Relaxed structures: I4/mmm In(101) on Fm-3m Rh2P(111)

4 cells of In(101) on 3 of Rh2P(111), with [1-1-1] along [1-21]; the film is strained by +1.8% and +1.2% in the plane and −2.4% along its normal. The learned potential PET-MAD placed the film on the substrate, for up to three pairs of terminations. DFT then relaxed up to 6 Å on each side of the interface, with the rest of the substrate held and the rest of the film rigid, and the same atoms of each slab alone.

The interface (In20P12Rh24), relaxed in r2SCAN+rVV10:
56
Lattice="0 6.7336 0 -5.8315 -3.3668 0 0 0 38.4" pbc="T T F"
Rh -5.828 -1.126 7.438
Rh -3.885 2.241 7.438
Rh -1.941 5.608 7.438
P -3.886 -0.003 8.161
P -5.83 3.364 8.161
P -1.942 3.364 8.161
Rh -5.829 1.121 8.974
Rh -1.942 1.121 8.974
Rh -3.885 4.487 8.974
Rh -3.887 0 10.539
Rh -5.831 3.366 10.539
Rh -1.943 3.367 10.539
P -3.888 -2.243 11.33
P -1.944 1.124 11.33
P -0.001 4.49 11.33
Rh -1.944 -1.122 12.114
Rh -3.888 2.244 12.114
Rh 0 2.245 12.114
Rh -5.826 1.12 13.694
Rh -1.939 1.118 13.7
Rh -3.881 4.486 13.7
P -5.824 -1.127 14.492
P -3.879 2.241 14.492
P -1.939 5.609 14.493
Rh -3.89 0 15.28
Rh -5.823 3.356 15.278
Rh -1.929 3.366 15.279
Rh -5.823 -1.152 16.882
Rh -1.959 -1.112 16.879
Rh -3.854 2.252 16.878
P -3.904 0.008 17.638
P -5.82 3.338 17.628
P -1.912 3.376 17.633
Rh -5.827 1.127 18.411
Rh -1.936 1.116 18.506
Rh -3.875 4.483 18.51
In -5.8 -1.87 20.392
In -2.509 -0.815 20.383
In -3.33 2.547 20.362
In -0.01 4.412 21.058
In -1.749 0.905 23.045
In -4.524 -0.688 23.148
In -4.782 2.77 23.22
In -1.943 4.08 23.219
In -3.779 0.943 25.771
In -0.864 2.627 25.771
In -3.779 4.31 25.771
In -0.864 5.994 25.771
In -5.732 -2.419 28.333
In -2.816 -0.735 28.333
In -5.732 0.948 28.333
In -2.816 2.631 28.333
In -4.765 -0.72 30.988
In -1.849 0.964 30.988
In -4.765 2.647 30.988
In -1.849 4.331 30.988

The strained slab of I4/mmm In(101) alone (In20), relaxed in r2SCAN+rVV10:
20
Lattice="0 6.7336 0 -5.8315 -3.3668 0 0 0 24" pbc="T T F"
In -5.65 -2.416 6.79
In -2.729 -0.736 6.791
In -5.647 0.947 6.79
In -2.736 2.633 6.79
In -4.691 -0.747 9.416
In -1.779 0.937 9.417
In -4.698 2.62 9.417
In -1.778 4.299 9.417
In -3.725 0.945 11.993
In -0.809 2.629 11.993
In -3.725 4.312 11.993
In -0.809 5.996 11.993
In -5.677 -2.417 14.556
In -2.761 -0.733 14.556
In -5.677 0.95 14.556
In -2.761 2.634 14.556
In -4.71 -0.717 17.21
In -1.794 0.966 17.21
In -4.71 2.649 17.21
In -1.794 4.333 17.21
